Relaxed crystal structures

ThRu3C (Pm-3m), relaxed in r2SCAN+rVV10:
{"group": "Pm-3m", "cell": {"a": 4.197}, "sites": [["Th", "1a", 0, 0, 0], ["Ru", "3c", 0, 0.5, 0.5], ["C", "1b", 0.5, 0.5, 0.5]]}

ThRh3C (Pm-3m), relaxed in r2SCAN+rVV10:
{"group": "Pm-3m", "cell": {"a": 4.229}, "sites": [["Th", "1a", 0, 0, 0], ["Rh", "3c", 0, 0.5, 0.5], ["C", "1b", 0.5, 0.5, 0.5]]}

Lu3SnC (Pm-3m), relaxed in r2SCAN+rVV10:
{"group": "Pm-3m", "cell": {"a": 4.708}, "sites": [["Lu", "3c", 0, 0.5, 0.5], ["Sn", "1a", 0, 0, 0], ["C", "1b", 0.5, 0.5, 0.5]]}

LuRh3C (Pm-3m), relaxed in r2SCAN+rVV10:
{"group": "Pm-3m", "cell": {"a": 4.105}, "sites": [["Lu", "1a", 0, 0, 0], ["Rh", "3c", 0, 0.5, 0.5], ["C", "1b", 0.5, 0.5, 0.5]]}

HfRh3C (Pm-3m), relaxed in r2SCAN+rVV10:
{"group": "Pm-3m", "cell": {"a": 4.08}, "sites": [["Hf", "1a", 0, 0, 0], ["Rh", "3c", 0, 0.5, 0.5], ["C", "1b", 0.5, 0.5, 0.5]]}

Ti3AlC (Pm-3m), relaxed in r2SCAN+rVV10:
{"group": "Pm-3m", "cell": {"a": 4.16}, "sites": [["Ti", "3c", 0, 0.5, 0.5], ["Al", "1a", 0, 0, 0], ["C", "1b", 0.5, 0.5, 0.5]]}

ScCo3C (Pm-3m), relaxed in r2SCAN+rVV10:
{"group": "Pm-3m", "cell": {"a": 3.821}, "sites": [["Sc", "1a", 0, 0, 0], ["Co", "3c", 0, 0.5, 0.5], ["C", "1b", 0.5, 0.5, 0.5]]}
